Relaxed surfaces of InCl (Cmcm)

Miller indices refer to the conventional cell with roughly a = 4.2 Å, b = 12.1 Å, c = 4.5 Å. A slab's termination, or an adsorbate's site, needn't be the most stable one. Unless it was free, the lattice is the bulk crystal's, which may come from another functional.

A (010) slab (6 Cl and 6 In atoms), relaxed in r2SCAN+rVV10:
12
Lattice="4.4335 0 0 0 4.1872 0 0 0 29.9167" pbc="T T F"
In 3.325 0 7.119
Cl 1.108 2.094 7.805
Cl 3.325 0 9.916
In 1.108 2.094 10.599
In 3.325 2.094 13.23
Cl 1.108 0 13.872
Cl 3.325 2.094 16.044
In 1.108 0 16.687
In 3.325 0 19.318
Cl 1.108 2.094 20.001
Cl 3.325 0 22.111
In 1.108 2.094 22.798

A (111) slab (10 Cl and 10 In atoms), relaxed in r2SCAN+rVV10:
20
Lattice="6.0982 0 0 1.4375 6.249 0 0 0 26.9913" pbc="T T F"
In 6.467 2.627 7.208
Cl 3.492 3.126 7.511
Cl 6.491 5.354 8.021
In 3.479 5.815 8.092
In 3.483 1.82 10.127
Cl 6.417 2.403 10.141
Cl 3.409 4.561 10.793
In 6.54 5.2 10.973
In 0.799 1.081 13.036
Cl 3.859 1.755 13.276
Cl 6.9 3.752 13.715
In 3.862 4.426 13.955
In 4.219 0.308 16.018
Cl 1.252 0.947 16.199
Cl 4.342 3.105 16.851
In 1.178 3.688 16.865
In 2.619 5.942 18.899
Cl 4.268 0.154 18.97
Cl 1.169 2.381 19.48
In 4.292 2.881 19.783

A (101) slab (14 Cl and 14 In atoms), relaxed in r2SCAN+rVV10:
28
Lattice="6.0982 0 0 0 12.1215 0 0 0 23.4724" pbc="T T F"
In 3.489 1.342 7.177
In 0.44 4.719 7.177
Cl 0.549 1.87 7.382
Cl 3.598 4.191 7.382
Cl 5.017 7.954 8.764
Cl 1.968 10.228 8.764
In 2.189 7.473 8.85
In 5.238 10.709 8.85
Cl 3.422 1.893 10.036
Cl 0.373 4.167 10.036
In 0.472 1.353 10.188
In 3.521 4.707 10.188
In 5.466 7.2 11.736
Cl 2.417 8.073 11.736
Cl 5.466 10.109 11.736
In 2.417 10.983 11.736
In 4.362 1.353 13.285
In 1.313 4.707 13.285
Cl 1.413 1.893 13.436
Cl 4.462 4.167 13.436
In 2.646 7.473 14.622
In 5.695 10.709 14.622
Cl 5.916 7.954 14.709
Cl 2.867 10.228 14.709
Cl 4.286 1.87 16.091
Cl 1.236 4.191 16.091
In 1.346 1.342 16.296
In 4.395 4.719 16.296

A (131) slab (14 Cl and 14 In atoms), relaxed in r2SCAN+rVV10:
28
Lattice="6.0982 0 0 -1.7857 7.5883 0 0 0 31.007" pbc="T T F"
In 1.999 0.21 7.403
Cl 5.233 0.803 7.561
Cl 2.083 2.436 9.055
In 5.054 2.939 9.221
In 3.2 5.975 9.513
Cl 0.006 6.563 10.088
Cl 4.842 0.812 11.163
In 1.976 1.258 11.765
In 0.377 4.242 12.041
Cl 3.521 4.791 12.279
Cl 0.595 6.399 13.842
In 3.56 7.029 14.029
In 3.667 2.426 14.45
Cl 0.663 2.855 14.991
Cl 3.649 4.733 16.016
In 0.645 5.162 16.557
In 0.752 0.559 16.978
Cl 3.718 1.19 17.165
Cl 0.791 2.797 18.728
In 3.935 3.347 18.966
In 2.337 6.331 19.242
Cl -0.53 6.777 19.844
Cl 4.306 1.025 20.919
In 1.112 1.613 21.494
In -0.741 4.65 21.786
Cl 2.23 5.152 21.952
Cl -0.921 6.786 23.446
In 2.314 7.378 23.604

A (112) slab (14 Cl and 14 In atoms), relaxed in r2SCAN+rVV10:
28
Lattice="6.4122 0 0 -2.7342 9.0724 0 0 0 27.4624" pbc="T T F"
In 0.031 7.561 7.413
Cl 2.613 8.356 7.915
Cl 1.185 5.033 8.264
In 3.803 5.779 8.765
In 1.268 2.081 9.109
Cl 3.925 2.8 9.611
Cl -0.218 8.416 10.22
In 5.228 0.259 10.561
In -0.114 5.451 11.06
Cl 2.601 6.268 11.361
Cl 1.169 2.836 11.988
In 3.854 3.589 12.492
In -1.527 8.917 12.984
Cl 3.839 0.645 13.501
Cl -0.161 6.261 13.962
In 2.47 7.061 14.479
In -0.176 3.317 14.971
Cl 2.509 4.07 15.475
Cl 1.077 0.638 16.101
In 3.792 1.455 16.402
In -1.55 6.647 16.901
Cl 1.162 7.562 17.242
Cl -0.247 4.105 17.851
In 2.41 4.825 18.354
In -0.125 1.127 18.697
Cl 2.493 1.873 19.199
Cl -1.67 7.622 19.547
In 0.913 8.418 20.049

A (001) slab (16 Cl and 16 In atoms), relaxed in r2SCAN+rVV10:
32
Lattice="6.4122 0 0 2.7342 7.9154 0 0 0 32.0738" pbc="T T F"
In 4.121 7.484 7.424
Cl 6.743 6.528 7.514
In 6.455 4.322 9.287
In 5.146 0.41 9.403
Cl 2.588 1.378 9.411
Cl 3.754 5.372 9.358
Cl 6.661 6.508 11.292
In 2.601 3.548 11.553
In 3.937 7.508 11.58
Cl 5.227 2.624 11.854
In 5.122 0.378 13.836
Cl 2.442 1.277 13.822
In 6.565 4.422 13.796
Cl 3.959 5.408 13.814
Cl 5.254 2.612 15.807
In 2.596 3.547 16.015
In 3.963 7.505 16.059
Cl 6.621 6.57 16.266
In 6.489 4.336 18.237
In 5.198 0.464 18.278
Cl 2.592 1.451 18.26
Cl 3.809 5.235 18.252
Cl 6.594 6.581 20.219
In 2.57 3.551 20.494
In 3.968 7.505 20.521
Cl 5.294 2.55 20.782
Cl 2.387 1.414 22.716
In 6.513 4.368 22.671
Cl 3.955 5.335 22.662
In 5.087 0.364 22.787
Cl 5.376 2.57 24.559
In 2.754 3.526 24.65
